Relaxed crystal structures

Pb2PoSe (R-3m), relaxed in r2SCAN+rVV10:
{"group": "R-3m", "cell": {"a": 4.512, "c": 22.054}, "sites": [["Se", "3a", 0, 0, 0], ["Po", "3b", 0, 0, 0.5], ["Pb", "6c", 0, 0, 0.2576]]}

Pb3Bi2Se6 (R-3m), relaxed in r2SCAN+rVV10:
{"group": "R-3m", "cell": {"a": 4.245, "c": 61.209}, "sites": [["Pb", "3a", 0, 0, 0], ["Pb", "6c", 0, 0, 0.7263], ["Bi", "6c", 0, 0, 0.4535], ["Se", "6c", 0, 0, 0.363], ["Se", "6c", 0, 0, 0.0891], ["Se", "6c", 0, 0, 0.8111]]}

Pb2PoSe (P4/mmm), relaxed in r2SCAN+rVV10:
{"group": "P4/mmm", "cell": {"a": 4.529, "c": 6.406}, "sites": [["Se", "1a", 0, 0, 0], ["Pb", "1c", 0.5, 0.5, 0], ["Po", "1d", 0.5, 0.5, 0.5], ["Pb", "1b", 0, 0, 0.5]]}

Pb4SnSe5 (I4/m), relaxed in r2SCAN+rVV10:
{"group": "I4/m", "cell": {"a": 9.66, "c": 6.115}, "sites": [["Sn", "2a", 0, 0, 0], ["Pb", "8h", 0.1999, 0.4016, 0], ["Se", "2b", 0, 0, 0.5], ["Se", "8h", 0.2951, 0.0991, 0]]}

Pb2TeSe (R-3m), relaxed in LDA:
{"group": "R-3m", "cell": {"a": 4.393, "c": 21.47}, "sites": [["Se", "3a", 0, 0, 0], ["Te", "3b", 0, 0, 0.5], ["Pb", "6c", 0, 0, 0.2557]]}
